Relaxed structures: FeSi2

In FeSi2, every Fe atom was replaced by Mn, Cu, Ru or Os. Each began in the structure of FeSi2, and the atoms and the lattice relaxed within its symmetry.

FeSi2 (Fm-3m), relaxed in AM05 (Quantum ESPRESSO):
{"group": "Fm-3m", "cell": {"a": 5.331}, "sites": [["Fe", "4a", 0, 0, 0], ["Si", "8c", 0.25, 0.25, 0.25]]}

FeSi2 (Fm-3m), relaxed in HSE06 (our DFT code):
{"group": "Fm-3m", "cell": {"a": 5.315}, "sites": [["Fe", "4a", 0, 0, 0], ["Si", "8c", 0.25, 0.25, 0.25]]}

MnSi2 (Fm-3m), spin-polarized, unstable to distortion according to a learned potential, relaxed in HSE06 (our DFT code):
{"group": "Fm-3m", "cell": {"a": 5.56}, "sites": [["Mn", "4a", 0, 0, 0], ["Si", "8c", 0.25, 0.25, 0.25]]}

CuSi2 (Fm-3m), unstable to distortion according to a learned potential, relaxed in AM05 (Quantum ESPRESSO):
{"group": "Fm-3m", "cell": {"a": 5.583}, "sites": [["Cu", "4a", 0, 0, 0], ["Si", "8c", 0.25, 0.25, 0.25]]}

CuSi2 (Fm-3m), unstable to distortion according to a learned potential, relaxed in HSE06 (our DFT code):
{"group": "Fm-3m", "cell": {"a": 5.637}, "sites": [["Cu", "4a", 0, 0, 0], ["Si", "8c", 0.25, 0.25, 0.25]]}

RuSi2 (Fm-3m), unstable to distortion according to a learned potential, relaxed in AM05 (Quantum ESPRESSO):
{"group": "Fm-3m", "cell": {"a": 5.621}, "sites": [["Ru", "4a", 0, 0, 0], ["Si", "8c", 0.25, 0.25, 0.25]]}

RuSi2 (Fm-3m), unstable to distortion according to a learned potential, relaxed in OFR2 (VASP):
{"group": "Fm-3m", "cell": {"a": 5.635}, "sites": [["Ru", "4a", 0, 0, 0], ["Si", "8c", 0.25, 0.25, 0.25]]}

RuSi2 (Fm-3m), unstable to distortion according to a learned potential, relaxed in SCAN (GPAW):
{"group": "Fm-3m", "cell": {"a": 5.625}, "sites": [["Ru", "4a", 0, 0, 0], ["Si", "8c", 0.25, 0.25, 0.25]]}

RuSi2 (Fm-3m), unstable to distortion according to a learned potential, relaxed in HSE06 (our DFT code):
{"group": "Fm-3m", "cell": {"a": 5.612}, "sites": [["Ru", "4a", 0, 0, 0], ["Si", "8c", 0.25, 0.25, 0.25]]}

OsSi2 (Fm-3m), unstable to distortion according to a learned potential, relaxed in PBEsol (VASP):
{"group": "Fm-3m", "cell": {"a": 5.68}, "sites": [["Os", "4a", 0, 0, 0], ["Si", "8c", 0.25, 0.25, 0.25]]}

OsSi2 (Fm-3m), unstable to distortion according to a learned potential, relaxed in AM05 (Quantum ESPRESSO):
{"group": "Fm-3m", "cell": {"a": 5.666}, "sites": [["Os", "4a", 0, 0, 0], ["Si", "8c", 0.25, 0.25, 0.25]]}

OsSi2 (Fm-3m), unstable to distortion according to a learned potential, relaxed in OFR2 (VASP):
{"group": "Fm-3m", "cell": {"a": 5.681}, "sites": [["Os", "4a", 0, 0, 0], ["Si", "8c", 0.25, 0.25, 0.25]]}

OsSi2 (Fm-3m), unstable to distortion according to a learned potential, relaxed in SCAN (GPAW):
{"group": "Fm-3m", "cell": {"a": 5.645}, "sites": [["Os", "4a", 0, 0, 0], ["Si", "8c", 0.25, 0.25, 0.25]]}

OsSi2 (Fm-3m), unstable to distortion according to a learned potential, relaxed in HSE06 (our DFT code):
{"group": "Fm-3m", "cell": {"a": 5.66}, "sites": [["Os", "4a", 0, 0, 0], ["Si", "8c", 0.25, 0.25, 0.25]]}

OsSi2 (Fm-3m), held on the lattice of FeSi2, relaxed in r2SCAN (our DFT code):
{"group": "Fm-3m", "cell": {"a": 5.343}, "sites": [["Os", "4a", 0, 0, 0], ["Si", "8c", 0.25, 0.25, 0.25]]}

OsSi2 (Fm-3m), held on the lattice of FeSi2, relaxed in PBEsol (VASP):
{"group": "Fm-3m", "cell": {"a": 5.342}, "sites": [["Os", "4a", 0, 0, 0], ["Si", "8c", 0.25, 0.25, 0.25]]}

OsSi2 (Fm-3m), held on the lattice of FeSi2, relaxed in AM05 (Quantum ESPRESSO):
{"group": "Fm-3m", "cell": {"a": 5.331}, "sites": [["Os", "4a", 0, 0, 0], ["Si", "8c", 0.25, 0.25, 0.25]]}

OsSi2 (Fm-3m), held on the lattice of FeSi2, relaxed in OFR2 (VASP):
{"group": "Fm-3m", "cell": {"a": 5.341}, "sites": [["Os", "4a", 0, 0, 0], ["Si", "8c", 0.25, 0.25, 0.25]]}

OsSi2 (Fm-3m), held on the lattice of FeSi2, relaxed in SCAN (GPAW):
{"group": "Fm-3m", "cell": {"a": 5.344}, "sites": [["Os", "4a", 0, 0, 0], ["Si", "8c", 0.25, 0.25, 0.25]]}

OsSi2 (Fm-3m), held on the lattice of FeSi2, relaxed in HSE06 (our DFT code):
{"group": "Fm-3m", "cell": {"a": 5.315}, "sites": [["Os", "4a", 0, 0, 0], ["Si", "8c", 0.25, 0.25, 0.25]]}
